Relaxed structures: Pnma Ni2Si(001) on Pm-3m ScAl3(110)

4 cells of Ni2Si(001) on 3 of ScAl3(110), with [010] along [1-11]; the film is strained by +1.7% and −4.5% in the plane and +1.9% along its normal. The learned potential PET-MAD placed the film on the substrate, for up to three pairs of terminations. DFT then relaxed up to 6 Å on each side of the interface, with the rest of the substrate held and the rest of the film rigid, and the same atoms of each slab alone.

The interface (36 Al, 64 Ni, 12 Sc and 32 Si atoms), relaxed in r2SCAN+rVV10:
144
Lattice="4.0794 5.7692 0 -8.1589 5.7692 0 0 0 38.4" pbc="T T F"
Al -6.12 4.391 6.795
Al -2.041 4.391 6.795
Al 2.039 4.391 6.795
Al -6.119 7.144 6.795
Al -2.039 7.144 6.795
Al 2.04 7.144 6.795
Al -4.084 5.769 7.988
Al -0.005 5.769 7.988
Al 4.075 5.769 7.988
Sc -0.002 2.884 8.218
Sc -4.081 8.653 8.218
Sc -0.002 8.653 8.218
Al -6.119 4.341 9.607
Al -2.04 4.341 9.607
Al 2.04 4.341 9.607
Al -6.12 7.198 9.608
Al -2.041 7.198 9.608
Al 2.039 7.198 9.608
Sc -0.002 0.001 11.059
Al -0.001 2.884 11.073
Sc -4.081 5.77 11.059
Sc -0.002 5.77 11.059
Al -4.081 8.653 11.073
Al -0.001 8.653 11.073
Al -6.118 4.329 12.509
Al 2.022 4.327 12.537
Al -6.114 7.223 12.511
Al 2.039 7.204 12.51
Al -2.045 4.359 12.555
Al -2.043 7.185 12.557
Sc 0.008 8.647 13.899
Al -4.073 11.531 13.873
Sc -0.044 2.913 13.997
Sc -4.054 8.639 14.001
Al -0.016 5.747 14.072
Al -4.089 5.793 14.054
Al 2.029 7.155 15.282
Al -6.208 7.29 15.333
Al -1.977 10.047 15.309
Al 2.119 4.257 15.454
Al -2.121 4.435 15.569
Al -1.986 7.198 15.637
Sc -8.076 5.744 16.617
Al -3.933 2.796 16.722
Sc -4.564 5.958 17.038
Sc 0.327 5.651 17.051
Al -1.023 2.778 17.436
Al -3.287 8.762 17.528
Ni -2.869 4.372 18.107
Ni 2.889 4.287 18.229
Ni -1.284 7.312 18.166
Ni 1.062 1.592 18.254
Si -4.987 3.654 18.891
Si 0.914 3.684 18.953
Si 3.123 6.413 18.982
Ni 1.131 7.835 19.064
Ni -2.945 10.723 19.116
Si -3.018 6.416 19.154
Ni -4.912 7.814 19.232
Ni -0.93 5.03 19.325
Ni -0.671 2.593 20.128
Ni 1.401 5.535 20.119
Ni -2.588 8.401 20.122
Ni -4.759 5.484 20.156
Si -2.529 3.899 20.478
Si -6.595 6.796 20.468
Si -0.459 6.883 20.457
Si -4.489 9.692 20.486
Ni 1.57 3.226 21.16
Ni -4.56 3.254 21.231
Ni 3.585 6.1 21.243
Ni -2.509 6.091 21.305
Ni -0.472 4.659 21.806
Ni -4.559 7.551 21.773
Ni 1.543 7.557 21.75
Ni -2.535 10.441 21.771
Si -0.467 2.486 22.447
Si 1.582 5.371 22.438
Si -4.546 5.376 22.469
Si -2.509 8.265 22.46
Ni -2.68 4.046 22.807
Ni -6.762 6.947 22.791
Ni -0.635 6.951 22.794
Ni -4.728 9.824 22.805
Ni 1.057 3.574 23.71
Ni -3.022 6.465 23.737
Ni 3.096 6.46 23.723
Ni -0.986 9.346 23.727
Si -1.156 5.143 24.053
Si -5.236 8.027 24.053
Si 0.883 8.028 24.053
Si -3.196 10.912 24.053
Ni -1.142 2.965 24.742
Ni -5.221 5.849 24.742
Ni 0.898 5.849 24.742
Ni -3.182 8.734 24.742
Ni 0.9 1.523 25.333
Ni -3.179 4.407 25.333
Ni 2.94 4.407 25.333
Ni -1.139 7.292 25.333
Si -1.153 0.815 26.023
Si -5.233 3.699 26.023
Si 0.887 3.699 26.023
Si -3.193 6.584 26.023
Ni -0.995 5.017 26.362
Ni -5.075 7.902 26.362
Ni 1.044 7.902 26.362
Ni -3.035 10.787 26.362
Ni -0.698 2.65 27.266
Ni -4.778 5.535 27.266
Ni 1.342 5.535 27.266
Ni -2.738 8.42 27.266
Si -2.579 3.978 27.619
Si -6.659 6.862 27.619
Si -0.54 6.862 27.619
Si -4.619 9.747 27.619
Ni 1.477 3.274 28.309
Ni -2.603 6.159 28.309
Ni 3.517 6.159 28.309
Ni -0.563 9.044 28.309
Ni -0.573 4.723 28.827
Ni -4.652 7.608 28.827
Ni 1.467 7.608 28.827
Ni -2.612 10.492 28.827
Si -0.531 2.532 29.57
Si -4.611 5.417 29.57
Si 1.509 5.417 29.57
Si -2.571 8.301 29.57
Ni -2.765 4.112 29.939
Ni -6.845 6.997 29.939
Ni -0.726 6.997 29.939
Ni -4.805 9.881 29.939
Ni 1.046 3.58 30.819
Ni -3.034 6.465 30.819
Ni 3.085 6.465 30.819
Ni -0.994 9.35 30.819
Si -1.16 5.141 31.166
Si -5.239 8.025 31.166
Si 0.88 8.025 31.166
Si -3.2 10.91 31.166
Ni -1.183 2.993 31.676
Ni -5.262 5.878 31.676
Ni 0.857 5.878 31.676
Ni -3.222 8.762 31.676

The strained slab of Pnma Ni2Si(001) alone (64 Ni and 32 Si atoms), relaxed in r2SCAN+rVV10:
96
Lattice="4.0794 5.7692 0 -8.1589 5.7692 0 0 0 26.88" pbc="T T F"
Ni 0.884 1.368 6.812
Ni -3.039 4.476 6.817
Ni 3.08 4.474 6.812
Ni -1.159 7.136 6.817
Si -3.276 6.638 7.147
Si 2.848 6.635 7.149
Si 1.067 3.568 7.219
Si -0.974 9.338 7.218
Ni -0.793 4.883 7.632
Ni -5.058 7.898 7.639
Ni 1.063 7.897 7.638
Ni -2.834 10.653 7.63
Ni -0.615 2.588 8.499
Ni -4.692 5.481 8.499
Ni 1.43 5.48 8.499
Ni -2.657 8.359 8.499
Si -2.43 3.908 8.896
Si -6.541 6.752 8.895
Si -0.419 6.751 8.896
Si -4.472 9.679 8.895
Ni 1.573 3.21 9.582
Ni -2.509 6.096 9.566
Ni 3.609 6.097 9.569
Ni -0.467 8.979 9.581
Ni -4.536 7.53 10.144
Ni 1.583 7.53 10.145
Ni -0.452 4.642 10.166
Ni -2.492 10.411 10.165
Si -0.413 2.446 10.807
Si -4.488 5.337 10.806
Si 1.631 5.337 10.807
Si -2.453 8.215 10.806
Ni -2.635 4.021 11.187
Ni -6.712 6.908 11.187
Ni -0.594 6.908 11.187
Ni -4.675 9.789 11.187
Ni 1.115 3.533 12.091
Ni -2.963 6.416 12.09
Ni 3.157 6.416 12.091
Ni -0.925 9.302 12.09
Si -1.095 5.097 12.434
Si -5.174 7.982 12.434
Si 0.945 7.982 12.434
Si -3.134 10.866 12.434
Ni -1.08 2.919 13.123
Ni -5.16 5.803 13.123
Ni 0.959 5.803 13.123
Ni -3.12 8.688 13.123
Ni 0.962 1.477 13.714
Ni -3.117 4.361 13.714
Ni 3.002 4.361 13.714
Ni -1.077 7.246 13.714
Si 0.948 3.653 14.404
Si -3.131 6.538 14.404
Si 2.988 6.538 14.404
Si -1.091 9.423 14.404
Ni -0.934 4.972 14.743
Ni -5.013 7.856 14.743
Ni 1.106 7.856 14.743
Ni -2.974 10.741 14.743
Ni -0.636 2.605 15.647
Ni -4.716 5.489 15.647
Ni 1.403 5.489 15.647
Ni -2.676 8.374 15.647
Si -2.518 3.932 16
Si -6.597 6.817 16
Si -0.478 6.817 16
Si -4.557 9.701 16
Ni 1.539 3.229 16.69
Ni -2.541 6.113 16.69
Ni 3.578 6.113 16.69
Ni -0.501 8.998 16.69
Ni -0.511 4.677 17.208
Ni -4.59 7.562 17.208
Ni 1.529 7.562 17.208
Ni -2.551 10.447 17.208
Si -0.469 2.486 17.95
Si -4.549 5.371 17.95
Si 1.57 5.371 17.95
Si -2.509 8.256 17.95
Ni -2.703 4.066 18.32
Ni -6.783 6.951 18.32
Ni -0.664 6.951 18.32
Ni -4.743 9.835 18.32
Ni 1.108 3.535 19.2
Ni -2.972 6.419 19.2
Ni 3.147 6.419 19.2
Ni -0.932 9.304 19.2
Si -1.098 5.095 19.546
Si -5.178 7.979 19.546
Si 0.941 7.979 19.546
Si -3.138 10.864 19.546
Ni -1.121 2.947 20.057
Ni -5.2 5.832 20.057
Ni 0.919 5.832 20.057
Ni -3.161 8.716 20.057

The interface (36 Al, 64 Ni, 12 Sc and 32 Si atoms), relaxed in r2SCAN+rVV10:
144
Lattice="4.0794 5.7692 0 -8.1589 5.7692 0 0 0 38.4" pbc="T T F"
Al -6.12 4.391 6.859
Al -2.041 4.391 6.859
Al 2.039 4.391 6.859
Al -6.119 7.144 6.859
Al -2.039 7.144 6.859
Al 2.04 7.144 6.859
Al -4.084 5.769 8.051
Al -0.005 5.769 8.051
Al 4.075 5.769 8.051
Sc -0.002 2.884 8.282
Sc -4.081 8.653 8.282
Sc -0.002 8.653 8.282
Al -6.119 4.341 9.671
Al -2.04 4.341 9.671
Al 2.04 4.341 9.671
Al -6.12 7.198 9.671
Al -2.041 7.198 9.671
Al 2.039 7.198 9.671
Sc -0.002 0.001 11.123
Al -0.001 2.884 11.136
Sc -4.081 5.77 11.123
Sc -0.002 5.77 11.123
Al -4.081 8.653 11.136
Al -0.001 8.653 11.136
Al 2.033 4.276 12.601
Al -6.155 4.362 12.587
Al -2.009 4.366 12.588
Al -6.097 7.191 12.624
Al 2.035 7.177 12.592
Al -2.04 7.264 12.566
Sc -4.054 2.971 13.911
Sc -0.014 2.779 14.026
Al -4.009 5.842 14.018
Al 0.029 5.755 14.015
Al 3.994 5.713 14.064
Sc -4.075 8.676 14.236
Al -1.84 7.157 15.318
Al 1.773 4.264 15.417
Al -1.919 4.396 15.417
Al -6.065 4.751 15.439
Al 1.982 7.165 15.492
Al -6.194 7.418 16.51
Al -3.857 2.982 16.628
Sc 3.688 5.238 16.95
Sc -3.853 5.953 16.904
Al -0.366 2.882 16.983
Al -2.591 8.735 17.231
Sc 0.141 5.804 17.339
Ni -2.097 4.446 17.912
Ni -6.197 5.305 18.136
Ni -2.255 2.016 18.158
Ni -4.566 8.162 18.339
Si 1.854 3.791 18.529
Si -0.109 1.05 18.894
Si -4.156 3.8 18.919
Si -2.033 6.544 18.938
Ni -0.218 3.291 19.381
Ni 1.849 5.847 19.531
Ni -2.227 8.816 19.529
Ni -4.181 5.998 19.591
Ni -4.232 10.331 19.814
Ni -6.322 7.429 19.969
Ni -0.148 7.448 20.036
Ni -2.238 4.511 20.353
Si -2.074 2.271 20.526
Si -6.285 5.246 20.555
Si -0.121 5.249 20.654
Si -4.262 8.178 20.671
Ni 1.783 3.878 21.021
Ni -0.252 0.977 21.125
Ni -4.494 3.95 21.151
Ni -2.391 6.876 21.161
Ni -0.617 3.395 21.962
Ni 1.402 6.341 21.97
Ni -4.843 6.377 21.971
Ni -2.75 9.275 21.978
Si 1.234 2.123 22.33
Si 3.243 4.977 22.309
Si -2.999 5.097 22.406
Si -0.851 7.914 22.363
Ni -2.849 2.866 22.951
Ni -6.963 5.723 23.036
Ni -0.83 5.701 22.963
Ni -4.896 8.609 23.02
Ni -0.839 1.402 23.604
Ni -4.924 4.288 23.635
Ni 1.209 4.289 23.576
Ni -2.878 7.182 23.632
Si -0.852 3.574 24.288
Si -4.931 6.458 24.288
Si 1.188 6.458 24.288
Si -2.892 9.343 24.288
Ni 1.358 2.023 24.629
Ni -2.721 4.908 24.629
Ni 3.398 4.908 24.629
Ni -0.681 7.792 24.629
Ni -2.435 2.542 25.543
Ni -6.514 5.426 25.543
Ni -0.395 5.426 25.543
Ni -4.474 8.311 25.543
Si -0.224 0.991 25.883
Si -4.303 3.876 25.883
Si 1.816 3.876 25.883
Si -2.263 6.76 25.883
Ni -0.242 3.163 26.571
Ni -4.322 6.048 26.571
Ni 1.797 6.048 26.571
Ni -2.282 8.932 26.571
Ni -2.278 4.603 27.122
Ni -6.357 7.487 27.122
Ni -0.238 7.487 27.122
Ni -4.318 10.372 27.122
Si -2.281 2.442 27.87
Si -6.36 5.326 27.87
Si -0.241 5.326 27.87
Si -4.321 8.211 27.87
Ni -0.383 1.1 28.163
Ni -4.463 3.984 28.163
Ni 1.657 3.984 28.163
Ni -2.423 6.869 28.163
Ni -0.677 3.47 29.072
Ni -4.756 6.354 29.072
Ni 1.363 6.354 29.072
Ni -2.717 9.239 29.072
Si 1.265 2.098 29.396
Si -2.814 4.983 29.396
Si 3.305 4.983 29.396
Si -0.774 7.867 29.396
Ni -2.792 2.802 30.285
Ni -6.871 5.687 30.285
Ni -0.752 5.687 30.285
Ni -4.832 8.571 30.285
Ni -0.777 1.379 30.617
Ni -4.857 4.263 30.617
Ni 1.262 4.263 30.617
Ni -2.817 7.148 30.617
Si -0.778 3.543 31.41
Si -4.857 6.428 31.41
Si 1.262 6.428 31.41
Si -2.817 9.312 31.41
Ni 1.382 2.015 31.598
Ni -2.697 4.899 31.598
Ni 3.422 4.899 31.598
Ni -0.658 7.784 31.598

The strained slab of Pnma Ni2Si(001) alone (64 Ni and 32 Si atoms), relaxed in r2SCAN+rVV10:
96
Lattice="4.0794 5.7692 0 -8.1589 5.7692 0 0 0 26.88" pbc="T T F"
Ni -2.411 2.531 6.902
Ni -6.491 5.416 6.902
Ni -0.373 5.415 6.902
Ni -4.451 8.3 6.902
Si -0.229 0.988 7.113
Si -4.308 3.872 7.113
Si 1.811 3.872 7.113
Si -2.269 6.756 7.113
Ni -0.243 3.161 7.859
Ni -4.323 6.045 7.86
Ni 1.796 6.045 7.859
Ni -2.283 8.93 7.859
Ni -2.313 4.625 8.226
Ni -6.393 7.51 8.225
Ni -0.274 7.51 8.224
Ni -4.354 10.394 8.224
Si -2.26 2.422 9.102
Si -6.338 5.307 9.102
Si -0.219 5.308 9.102
Si -4.299 8.192 9.102
Ni -0.329 1.058 9.444
Ni -4.409 3.943 9.444
Ni 1.711 3.943 9.444
Ni -2.369 6.828 9.444
Ni -0.644 3.444 10.334
Ni -4.723 6.328 10.335
Ni 1.397 6.328 10.335
Ni -2.684 9.213 10.335
Si 1.227 2.122 10.675
Si -2.852 5.006 10.674
Si 3.268 5.005 10.674
Si -0.812 7.89 10.674
Ni -2.839 2.833 11.358
Ni -6.918 5.718 11.358
Ni -0.799 5.718 11.358
Ni -4.879 8.602 11.358
Ni -0.801 1.391 11.957
Ni -4.881 4.276 11.957
Ni 1.238 4.276 11.957
Ni -2.841 7.16 11.957
Si -0.813 3.559 12.644
Si -4.893 6.444 12.644
Si 1.226 6.444 12.644
Si -2.853 9.328 12.644
Ni 1.397 2.009 12.986
Ni -2.682 4.893 12.986
Ni 3.437 4.893 12.986
Ni -0.643 7.778 12.986
Ni -2.396 2.527 13.9
Ni -6.475 5.412 13.9
Ni -0.356 5.412 13.9
Ni -4.436 8.296 13.9
Si -0.185 0.977 14.24
Si -4.264 3.861 14.24
Si 1.855 3.861 14.24
Si -2.225 6.746 14.24
Ni -0.204 3.149 14.928
Ni -4.283 6.033 14.928
Ni 1.836 6.033 14.928
Ni -2.243 8.918 14.928
Ni -2.239 4.588 15.479
Ni -6.319 7.473 15.479
Ni -0.2 7.473 15.479
Ni -4.279 10.357 15.479
Si -2.242 2.427 16.227
Si -6.322 5.312 16.227
Si -0.202 5.312 16.227
Si -4.282 8.196 16.227
Ni -0.344 1.085 16.52
Ni -4.424 3.97 16.52
Ni 1.695 3.97 16.52
Ni -2.384 6.854 16.52
Ni -0.638 3.455 17.429
Ni -4.718 6.34 17.429
Ni 1.401 6.34 17.429
Ni -2.678 9.224 17.429
Si 1.304 2.084 17.753
Si -2.775 4.968 17.753
Si 3.344 4.968 17.753
Si -0.736 7.853 17.753
Ni -2.753 2.787 18.642
Ni -6.832 5.672 18.642
Ni -0.713 5.672 18.642
Ni -4.793 8.557 18.642
Ni -0.739 1.364 18.974
Ni -4.818 4.248 18.974
Ni 1.301 4.248 18.974
Ni -2.779 7.133 18.974
Si -0.739 3.528 19.767
Si -4.818 6.413 19.767
Si 1.301 6.413 19.767
Si -2.779 9.297 19.767
Ni -2.659 4.885 19.955
Ni -6.738 7.769 19.955
Ni -0.619 7.769 19.955
Ni -4.698 10.654 19.955

The interface (36 Al, 64 Ni, 12 Sc and 32 Si atoms), relaxed in r2SCAN+rVV10:
144
Lattice="4.0794 5.7692 0 -8.1589 5.7692 0 0 0 38.4" pbc="T T F"
Sc -0.003 0.005 6.807
Al -4.079 2.89 6.84
Al 0 2.89 6.84
Sc -4.082 5.774 6.807
Sc -0.003 5.774 6.807
Al -4.079 8.659 6.84
Al -2.04 1.46 8.215
Al -2.039 4.316 8.213
Al 2.04 4.316 8.213
Al -6.119 7.229 8.215
Al -2.04 7.229 8.215
Al -2.039 10.085 8.213
Al -0.001 0.001 9.702
Al -4.08 5.77 9.702
Al -0.001 5.77 9.702
Sc -4.08 2.886 9.772
Sc -0.001 2.886 9.772
Sc -4.08 8.655 9.772
Al -6.118 4.336 11.151
Al -2.039 4.336 11.151
Al 2.041 4.336 11.151
Al -6.119 7.205 11.154
Al -2.039 7.205 11.154
Al 2.04 7.205 11.154
Al -4.065 2.889 12.648
Al -0.014 2.876 12.605
Sc -4.066 5.769 12.599
Sc -0.006 5.776 12.604
Al -4.076 8.655 12.604
Sc -4.08 11.535 12.619
Al 2.016 4.311 14.002
Al -6.098 7.2 14.029
Al -6.112 4.345 14.103
Al -2.023 4.314 14.071
Al 2.033 7.201 14.113
Al -2.038 7.257 14.063
Al -8.096 5.747 15.446
Al -4.056 5.835 15.427
Sc 0.041 2.777 15.479
Al -0.08 5.757 15.451
Sc -4.169 8.701 15.494
Sc -4.035 2.978 15.584
Al 1.933 4.517 16.698
Al -2.007 7.259 16.813
Al 1.667 7.084 17.417
Al -2.237 10.06 17.364
Al -0.494 4.235 17.726
Al -4.608 6.929 17.706
Ni 3.746 5.605 17.766
Ni 1.555 2.696 18.139
Ni -0.464 8.532 18.224
Ni -2.588 5.54 18.31
Si -4.677 9.365 18.767
Si -2.58 3.435 18.918
Ni -0.671 2.051 19.049
Si -6.798 6.415 18.958
Si -0.646 6.46 18.993
Ni 1.458 5.078 19.094
Ni -2.771 7.965 19.077
Ni -4.828 5.029 19.207
Ni -3.068 10.283 20.05
Ni -0.96 4.516 20.115
Ni 1.07 7.379 20.102
Ni -5.114 7.478 20.058
Si 0.886 3.207 20.402
Si 2.944 6.101 20.481
Si -3.26 6.167 20.488
Si -1.224 8.974 20.501
Ni -3.213 3.942 21.128
Ni -5.23 9.705 21.13
Ni -7.263 6.807 21.19
Ni -1.152 6.796 21.216
Ni -1.142 2.483 21.693
Ni -5.238 5.372 21.745
Ni 0.904 5.352 21.709
Ni -3.192 8.249 21.744
Si -1.159 4.649 22.427
Si 0.882 7.539 22.412
Si -5.256 7.551 22.413
Si -3.223 10.435 22.401
Ni 1.04 3.1 22.749
Ni -3.03 5.97 22.775
Ni 3.078 5.988 22.777
Ni -0.984 8.859 22.777
Ni -2.703 3.578 23.67
Ni -6.785 6.468 23.684
Ni -0.657 6.463 23.688
Ni -4.748 9.355 23.67
Si -0.494 2.021 24.014
Si -4.573 4.906 24.014
Si 1.546 4.906 24.014
Si -2.534 7.791 24.014
Ni -0.513 4.194 24.703
Ni -4.592 7.078 24.703
Ni 1.527 7.078 24.703
Ni -2.552 9.963 24.703
Ni 1.526 2.754 25.294
Ni -2.553 5.638 25.294
Ni 3.566 5.639 25.294
Ni -0.513 8.523 25.294
Si -2.536 3.466 25.984
Si -6.615 6.351 25.984
Si -0.496 6.351 25.984
Si -4.576 9.236 25.984
Ni -0.666 2.131 26.323
Ni -4.745 5.016 26.323
Ni 1.374 5.016 26.323
Ni -2.706 7.9 26.323
Ni -0.957 4.507 27.227
Ni -5.036 7.392 27.227
Ni 1.083 7.392 27.227
Ni -2.997 10.276 27.227
Si 0.922 3.176 27.58
Si -3.158 6.061 27.58
Si 2.961 6.061 27.58
Si -1.118 8.945 27.58
Ni -3.133 3.881 28.27
Ni -7.213 6.766 28.27
Ni -1.094 6.766 28.27
Ni -5.173 9.65 28.27
Ni -1.084 2.432 28.788
Ni -5.164 5.316 28.788
Ni 0.955 5.316 28.788
Ni -3.124 8.201 28.788
Si -1.124 4.625 29.531
Si -5.204 7.51 29.531
Si 0.916 7.51 29.531
Si -3.164 10.395 29.531
Ni 1.11 3.045 29.9
Ni -2.969 5.93 29.9
Ni 3.15 5.93 29.9
Ni -0.93 8.815 29.9
Ni -2.701 3.577 30.78
Ni -6.781 6.461 30.78
Ni -0.662 6.461 30.78
Ni -4.741 9.346 30.78
Si -0.495 2.017 31.127
Si -4.574 4.902 31.127
Si 1.545 4.902 31.127
Si -2.535 7.786 31.127
Ni -0.472 4.165 31.637
Ni -4.552 7.049 31.637
Ni 1.567 7.049 31.637
Ni -2.512 9.934 31.637
